Relaxed structures: P-4m2 CdZnTe2(100) [zincblende (110)] on I-42m Zr3GeO8(101)

3 cells of CdZnTe2(100) on 3 of Zr3GeO8(101), with [001] along [11-1]; the film is strained by +4.1% and −1.4% in the plane and −0.5% along its normal. The learned potential PET-MAD placed the film on the substrate, for up to three pairs of terminations. DFT then relaxed up to 6 Å on each side of the interface, with the rest of the substrate held and the rest of the film rigid, and the same atoms of each slab alone.

The interface (15 Cd, 12 Ge, 96 O, 30 Te, 15 Zn and 36 Zr atoms), relaxed in r2SCAN+rVV10:
204
Lattice="-2.5044 5.7962 0 -12.5221 -5.7962 0 0 0 53.76" pbc="T T F"
O -14.022 -0.869 7.207
O -9.013 -0.869 7.207
O -4.004 -0.869 7.207
Zr -12.691 0.657 7.794
Zr -7.682 0.657 7.794
Zr -2.673 0.657 7.794
O -10.977 1.69 7.764
O -5.968 1.69 7.764
O -0.959 1.69 7.764
O -10.918 -3.159 7.978
O -8.414 2.637 7.978
O -3.405 2.637 7.978
Ge -10.004 -1.688 8.411
Ge -4.996 -1.688 8.411
Ge -2.491 4.108 8.411
O -11.368 -0.617 8.925
O -6.359 -0.617 8.925
O -1.35 -0.617 8.925
Zr -12.635 -3.873 9.545
O -13.651 0.505 9.481
O -8.642 0.505 9.481
O -3.633 0.505 9.481
Zr -10.13 1.923 9.545
Zr -5.121 1.923 9.545
O -13.947 -2.076 9.816
O -8.938 -2.076 9.816
O -6.434 3.72 9.816
O -11.533 -2.57 10.704
O -6.524 -2.57 10.704
O -4.02 3.226 10.704
Zr -12.533 -0.675 10.926
Zr -7.524 -0.675 10.926
Zr -2.515 -0.675 10.926
O -11.466 1.243 10.948
O -6.457 1.243 10.948
O -1.448 1.243 10.948
O -11.297 -5.012 11.935
O -8.793 0.784 11.935
O -3.784 0.784 11.935
Zr -10.052 -3.097 12.013
Zr -7.547 2.7 12.013
Zr -2.538 2.7 12.013
O -13.508 -1.77 12.49
O -8.499 -1.77 12.49
O -5.994 4.027 12.49
O -11.087 -0.921 12.583
O -6.078 -0.921 12.583
O -3.573 4.875 12.583
Ge -12.522 -5.411 13.142
Ge -10.018 0.386 13.142
Ge -5.009 0.386 13.142
O -11.087 1.692 13.701
O -6.078 1.692 13.701
O -1.069 1.692 13.701
O -11.003 -3.256 13.793
O -8.499 2.541 13.793
O -3.49 2.541 13.793
Zr -12.522 -1.971 14.271
Zr -7.513 -1.971 14.271
Zr -5.009 3.825 14.271
O -13.957 0.002 14.511
O -8.949 0.002 14.511
O -3.94 0.002 14.511
O -11.537 -0.457 15.23
O -6.528 -0.457 15.23
O -1.519 -0.457 15.23
Zr -10.018 -4.329 15.4
Zr -7.513 1.468 15.4
Zr -2.504 1.468 15.4
O -9.032 -2.404 15.571
O -6.528 3.392 15.571
O -1.519 3.392 15.571
O -11.453 -2.863 16.29
O -6.444 -2.863 16.29
O -3.94 2.933 16.29
Zr -10.018 -0.889 16.53
Zr -5.009 -0.889 16.53
Zr -2.504 4.907 16.53
O -13.508 0.395 17.007
O -8.499 0.395 17.007
O -3.49 0.395 17.007
O -11.087 1.243 17.1
O -6.078 1.243 17.1
O -1.069 1.243 17.1
Ge -12.522 -3.246 17.659
Ge -7.513 -3.246 17.659
Ge -5.009 2.55 17.659
O -13.591 -1.94 18.218
O -8.582 -1.94 18.218
O -6.078 3.857 18.218
O -11.003 -1.091 18.311
O -5.994 -1.091 18.311
O -3.49 4.705 18.311
Zr -12.522 0.193 18.788
Zr -7.513 0.193 18.788
Zr -2.504 0.193 18.788
O -11.453 -3.629 19.028
O -8.949 2.167 19.028
O -3.94 2.167 19.028
O -6.522 1.681 19.733
O -9.036 -4.083 19.758
O -1.51 1.702 19.755
Zr -10.012 -2.159 19.921
Zr -4.994 -2.178 19.886
Zr -2.494 3.634 19.921
O -4.044 -0.237 20.025
O -14.049 -0.226 20.066
O -9.043 -0.224 20.072
O -11.416 -0.667 20.818
O -6.401 -0.683 20.832
O -3.914 5.095 20.805
Zr -12.538 -4.517 21.077
Zr -10.047 1.282 21.068
Zr -4.989 1.268 21.052
O -3.452 2.529 21.545
O -8.499 2.555 21.502
O -6.003 3.335 21.495
O -11.002 -3.229 21.577
O -13.543 -2.409 21.615
O -8.574 -2.384 21.618
Ge -12.443 -1.147 22.176
Ge -7.47 -1.128 22.161
Ge -4.965 4.608 22.15
O -3.569 0.136 22.551
O -13.536 0.171 22.635
O -8.564 0.191 22.643
O -1.001 1.094 22.928
O -5.919 1.089 22.977
O -10.968 1.211 22.981
Zr -7.507 2.38 23.278
Zr -10.091 -3.291 23.438
Zr -2.544 2.425 23.416
O -3.812 4.267 23.441
O -6.414 -1.547 23.519
O -11.271 -1.415 23.476
O -6.418 3.817 24.085
Zr -14.885 -0.164 24.201
Zr -4.79 -0.227 24.214
Zr -9.865 0.023 24.31
O -14.05 -1.961 24.38
O -9.011 -1.817 24.533
O -11.409 -4.091 24.695
O -8.698 1.69 24.756
O -3.573 1.371 24.884
Zn -7.297 -2.494 25.535
Te -11.359 1.378 26.64
Zn -11.471 -3.849 26.7
Zn -3.359 0.95 26.792
Te -5.436 -1.136 26.944
Te -0.874 0.09 26.913
Te -12.248 -2.143 28.715
Cd -7.096 2.467 28.74
Te -8.257 -0.078 28.809
Te -4.205 2.05 28.946
Cd -2.45 4.232 29.046
Cd -10.912 0.319 29.273
Te -4.948 -1.716 31.049
Zn -7.578 -1.255 31.017
Zn -3.486 0.521 31.049
Te -9.156 -3.567 31.116
Zn -11.804 -3.356 31.059
Te -0.794 0.212 31.061
Te -12.399 -1.954 33.263
Te -8.225 -0.022 33.263
Cd -10.998 0.523 33.263
Te -4.051 1.91 33.263
Cd -6.824 2.455 33.263
Cd -2.65 4.387 33.263
Te -9.152 -3.641 35.466
Zn -11.817 -3.321 35.466
Te -4.978 -1.709 35.466
Zn -7.643 -1.389 35.466
Te -0.804 0.223 35.466
Zn -3.469 0.543 35.466
Te -12.399 -1.954 37.669
Te -8.225 -0.022 37.669
Cd -10.998 0.523 37.669
Te -4.051 1.91 37.669
Cd -6.824 2.455 37.669
Cd -2.65 4.387 37.669
Te -9.152 -3.641 39.872
Zn -11.817 -3.321 39.873
Te -4.978 -1.709 39.872
Zn -7.643 -1.389 39.873
Te -0.804 0.223 39.872
Zn -3.469 0.543 39.873
Te -12.399 -1.954 42.076
Te -8.225 -0.022 42.076
Cd -10.998 0.523 42.076
Te -4.051 1.91 42.076
Cd -6.824 2.455 42.076
Cd -2.65 4.387 42.076
Te -9.146 -3.629 44.281
Zn -11.812 -3.297 44.316
Te -4.972 -1.697 44.281
Zn -7.638 -1.365 44.316
Te -0.798 0.235 44.281
Zn -3.464 0.567 44.316
Cd -10.816 0.092 45.918
Cd -6.642 2.024 45.918
Cd -2.468 3.956 45.918
Te -12.321 -2.129 46.603
Te -8.147 -0.197 46.603
Te -3.973 1.736 46.603

The strained slab of P-4m2 CdZnTe2(100) [zincblende (110)] alone (15 Cd, 30 Te and 15 Zn atoms), relaxed in r2SCAN+rVV10:
60
Lattice="-2.5044 5.7962 0 -12.5221 -5.7962 0 0 0 33.6" pbc="T T F"
Te -9.058 -3.802 6.717
Te -4.886 -1.868 6.717
Te -0.71 0.062 6.718
Zn -11.597 -3.792 7.482
Zn -7.423 -1.86 7.482
Zn -3.247 0.073 7.482
Cd -10.959 0.495 9.026
Cd -6.784 2.427 9.026
Cd -2.611 4.358 9.026
Te -12.361 -1.988 9.206
Te -8.186 -0.056 9.206
Te -4.013 1.874 9.206
Te -9.096 -3.715 11.315
Te -4.923 -1.784 11.314
Te -0.748 0.148 11.314
Zn -11.762 -3.396 11.382
Zn -7.588 -1.464 11.382
Zn -3.414 0.467 11.383
Te -12.359 -2 13.543
Te -8.185 -0.068 13.543
Cd -10.958 0.477 13.543
Te -4.011 1.864 13.543
Cd -6.784 2.409 13.543
Cd -2.61 4.341 13.543
Te -9.112 -3.688 15.746
Zn -11.777 -3.367 15.746
Te -4.938 -1.756 15.746
Zn -7.603 -1.435 15.746
Te -0.764 0.176 15.746
Zn -3.429 0.497 15.746
Te -12.359 -2 17.949
Te -8.185 -0.068 17.949
Cd -10.958 0.477 17.949
Te -4.011 1.864 17.949
Cd -6.784 2.409 17.949
Cd -2.61 4.341 17.949
Te -9.112 -3.688 20.152
Zn -11.777 -3.367 20.153
Te -4.938 -1.756 20.152
Zn -7.603 -1.435 20.153
Te -0.764 0.176 20.152
Zn -3.429 0.497 20.153
Te -12.359 -2 22.356
Te -8.185 -0.068 22.356
Cd -10.958 0.477 22.356
Te -4.011 1.864 22.356
Cd -6.784 2.409 22.356
Cd -2.61 4.341 22.356
Te -9.106 -3.675 24.56
Zn -11.772 -3.343 24.596
Te -4.932 -1.743 24.56
Zn -7.598 -1.411 24.596
Te -0.758 0.189 24.56
Zn -3.424 0.521 24.596
Cd -10.776 0.045 26.198
Cd -6.602 1.977 26.198
Cd -2.428 3.909 26.198
Te -12.281 -2.175 26.883
Te -8.107 -0.243 26.883
Te -3.933 1.689 26.883

The interface (15 Cd, 12 Ge, 96 O, 30 Te, 15 Zn and 36 Zr atoms), relaxed in r2SCAN+rVV10:
204
Lattice="-2.5044 5.7962 0 -12.5221 -5.7962 0 0 0 53.76" pbc="T T F"
O -11.461 -3.133 7.038
O -8.957 2.664 7.038
O -3.948 2.664 7.038
Ge -10.463 -2.103 7.976
Ge -5.454 -2.103 7.976
Ge -2.949 3.693 7.976
O -10.941 -0.425 8.161
O -5.932 -0.425 8.161
O -0.923 -0.425 8.161
O -13.436 0.328 8.244
O -8.428 0.328 8.244
O -3.419 0.328 8.244
Zr -12.431 -4.327 8.579
O -13.862 -2.368 8.598
O -8.853 -2.368 8.598
Zr -9.926 1.469 8.579
Zr -4.917 1.469 8.579
O -6.348 3.428 8.598
O -11.407 -2.605 9.548
O -6.398 -2.605 9.548
O -3.894 3.191 9.548
Zr -12.541 -0.625 9.707
Zr -7.533 -0.625 9.707
Zr -2.524 -0.625 9.707
O -11.505 1.213 10.004
O -6.496 1.213 10.004
O -1.487 1.213 10.004
O -11.475 -4.995 10.68
O -8.97 0.801 10.68
O -3.962 0.801 10.68
Zr -9.96 -3.103 10.977
Zr -7.456 2.693 10.977
Zr -2.447 2.693 10.977
O -13.468 -1.792 11.322
O -8.459 -1.792 11.322
O -5.955 4.005 11.322
O -11.072 -0.944 11.522
O -6.064 -0.944 11.522
O -3.559 4.852 11.522
Ge -12.535 -5.424 12.041
Ge -10.031 0.372 12.041
Ge -5.022 0.372 12.041
O -11.087 1.692 12.605
O -6.078 1.692 12.605
O -1.069 1.692 12.605
O -11.003 -3.256 12.698
O -8.499 2.541 12.698
O -3.49 2.541 12.698
Zr -12.522 -1.971 13.175
Zr -7.513 -1.971 13.175
Zr -5.009 3.825 13.175
O -13.957 0.002 13.415
O -8.949 0.002 13.415
O -3.94 0.002 13.415
O -11.537 -0.457 14.134
O -6.528 -0.457 14.134
O -1.519 -0.457 14.134
Zr -10.018 -4.329 14.305
Zr -7.513 1.468 14.305
Zr -2.504 1.468 14.305
O -9.032 -2.404 14.475
O -6.528 3.392 14.475
O -1.519 3.392 14.475
O -11.453 -2.863 15.194
O -6.444 -2.863 15.194
O -3.94 2.933 15.194
Zr -10.018 -0.889 15.434
Zr -5.009 -0.889 15.434
Zr -2.504 4.907 15.434
O -13.508 0.395 15.912
O -8.499 0.395 15.912
O -3.49 0.395 15.912
O -11.087 1.243 16.004
O -6.078 1.243 16.004
O -1.069 1.243 16.004
Ge -12.522 -3.246 16.563
Ge -7.513 -3.246 16.563
Ge -5.009 2.55 16.563
O -13.591 -1.94 17.122
O -8.582 -1.94 17.122
O -6.078 3.857 17.122
O -11.003 -1.091 17.215
O -5.994 -1.091 17.215
O -3.49 4.705 17.215
Zr -12.522 0.193 17.693
Zr -7.513 0.193 17.693
Zr -2.504 0.193 17.693
O -11.453 -3.629 17.932
O -8.949 2.167 17.932
O -3.94 2.167 17.932
O -9.032 -4.089 18.651
O -6.528 1.707 18.651
O -1.519 1.707 18.651
Zr -10.018 -2.164 18.822
Zr -5.009 -2.164 18.822
Zr -2.504 3.632 18.822
O -14.041 -0.24 18.992
O -9.032 -0.24 18.992
O -4.023 -0.24 18.992
O -11.473 -0.707 19.68
O -6.445 -0.642 19.749
O -3.992 5.051 19.652
Zr -12.475 -4.489 19.934
Zr -10.003 1.274 19.916
Zr -4.988 1.283 20.035
O -10.958 -3.235 20.427
O -8.524 2.597 20.401
O -3.478 2.552 20.445
O -13.576 -2.4 20.532
O -8.614 -2.323 20.589
O -6.118 3.416 20.569
Ge -12.579 -1.03 21.032
Ge -2.59 -0.984 21.012
Ge -7.575 -0.969 21.064
O -13.705 0.223 21.544
O -3.721 0.236 21.586
O -8.683 0.307 21.582
O -1.125 1.004 21.589
O -11.121 1.065 21.626
O -6.098 1.163 21.927
Zr -7.578 2.539 22.189
Zr -9.925 -3.264 22.264
Zr -2.437 2.426 22.281
O -11.472 -1.493 22.375
O -6.535 -1.527 22.393
O -4.052 4.334 22.398
O -13.998 -1.728 23.191
Zr -0.179 0.121 23.243
O -4.154 -1.722 23.341
Zr -10.272 0.175 23.294
O -9.115 -1.628 23.37
O -11.378 -3.933 23.496
Zr -5.235 0.2 23.59
O -3.893 1.921 23.564
O -8.796 1.865 23.684
O -8.805 -4.055 24.035
O -1.286 1.663 24.011
Zr -12.482 -2.464 24.258
Zr -7.474 -2.338 24.294
Zr -4.938 3.523 24.271
O -6.478 -0.726 24.828
O -5.982 1.846 24.806
O -3.389 4.727 24.814
O -11.395 -0.84 24.876
Cd -11.719 0.609 26.525
Cd -7.19 2.319 26.568
Te -3.715 -0.699 26.662
Te -11.833 -4.209 26.808
Cd -3.427 5.117 27.015
Te -7.486 -3.022 27.117
Te -2.565 3.008 28.755
Te -10.889 -0.878 28.868
Zn -4.05 0.697 28.942
Te -6.691 0.926 28.924
Zn -8.239 -1.277 28.995
Zn -12.382 -3.054 29.089
Te -3.44 -0.669 31.118
Cd -11.538 0.728 31.084
Cd -7.363 2.654 31.068
Cd -3.184 4.533 31.059
Te -11.825 -4.561 31.159
Te -7.632 -2.614 31.185
Zn -12.409 -3.143 33.314
Zn -8.235 -1.211 33.314
Te -10.9 -0.89 33.313
Zn -4.061 0.721 33.314
Te -6.726 1.042 33.313
Te -2.552 2.974 33.313
Te -11.827 -4.51 35.516
Te -7.652 -2.578 35.516
Te -3.478 -0.646 35.516
Cd -11.559 0.742 35.516
Cd -7.385 2.674 35.516
Cd -3.211 4.606 35.516
Zn -12.409 -3.143 37.72
Zn -8.235 -1.211 37.72
Te -10.9 -0.89 37.719
Zn -4.061 0.721 37.72
Te -6.726 1.042 37.719
Te -2.552 2.974 37.719
Te -11.827 -4.51 39.923
Te -7.652 -2.578 39.923
Te -3.478 -0.646 39.923
Cd -11.559 0.742 39.923
Cd -7.385 2.674 39.923
Cd -3.211 4.606 39.923
Zn -12.409 -3.143 42.127
Zn -8.235 -1.211 42.127
Te -10.9 -0.89 42.126
Zn -4.061 0.721 42.127
Te -6.726 1.042 42.126
Te -2.552 2.974 42.126
Te -11.806 -4.559 44.281
Te -7.632 -2.627 44.281
Te -3.458 -0.694 44.281
Cd -11.535 0.677 44.421
Cd -7.361 2.609 44.421
Cd -3.187 4.541 44.421
Zn -12.574 -2.747 45.996
Zn -8.4 -0.815 45.996
Zn -4.226 1.117 45.996
Te -10.94 -0.802 46.748
Te -6.766 1.13 46.748
Te -2.592 3.062 46.748

The strained slab of P-4m2 CdZnTe2(100) [zincblende (110)] alone (15 Cd, 30 Te and 15 Zn atoms), relaxed in r2SCAN+rVV10:
60
Lattice="-2.5044 5.7962 0 -12.5221 -5.7962 0 0 0 33.6" pbc="T T F"
Te -11.902 -4.309 6.72
Te -7.729 -2.377 6.719
Te -3.554 -0.445 6.719
Cd -11.742 1.208 7.414
Cd -7.568 3.14 7.414
Cd -3.393 5.072 7.414
Zn -12.416 -3.125 8.995
Zn -8.241 -1.192 8.995
Zn -4.068 0.74 8.995
Te -10.912 -0.864 9.055
Te -6.738 1.07 9.055
Te -2.564 3.001 9.055
Te -11.823 -4.474 11.234
Te -7.649 -2.542 11.234
Te -3.475 -0.61 11.234
Cd -11.547 0.776 11.275
Cd -7.373 2.709 11.276
Cd -3.199 4.641 11.275
Zn -12.407 -3.129 13.447
Zn -8.233 -1.197 13.447
Te -10.898 -0.876 13.446
Zn -4.059 0.735 13.447
Te -6.724 1.056 13.446
Te -2.55 2.988 13.446
Te -11.825 -4.496 15.649
Te -7.651 -2.564 15.649
Te -3.477 -0.632 15.649
Cd -11.557 0.756 15.649
Cd -7.383 2.688 15.649
Cd -3.208 4.62 15.649
Zn -12.407 -3.129 17.853
Zn -8.233 -1.197 17.853
Te -10.898 -0.876 17.853
Zn -4.059 0.735 17.853
Te -6.724 1.056 17.853
Te -2.55 2.988 17.853
Te -11.825 -4.496 20.056
Te -7.651 -2.564 20.056
Te -3.477 -0.632 20.056
Cd -11.557 0.756 20.056
Cd -7.383 2.688 20.056
Cd -3.208 4.62 20.056
Zn -12.407 -3.129 22.26
Zn -8.233 -1.197 22.26
Te -10.898 -0.876 22.259
Zn -4.059 0.735 22.26
Te -6.724 1.056 22.259
Te -2.55 2.988 22.259
Te -11.804 -4.545 24.414
Te -7.63 -2.613 24.414
Te -3.456 -0.681 24.414
Cd -11.533 0.691 24.554
Cd -7.359 2.623 24.554
Cd -3.185 4.555 24.554
Zn -12.572 -2.734 26.13
Zn -8.398 -0.802 26.13
Zn -4.224 1.131 26.13
Te -10.938 -0.788 26.881
Te -6.764 1.144 26.881
Te -2.589 3.076 26.881
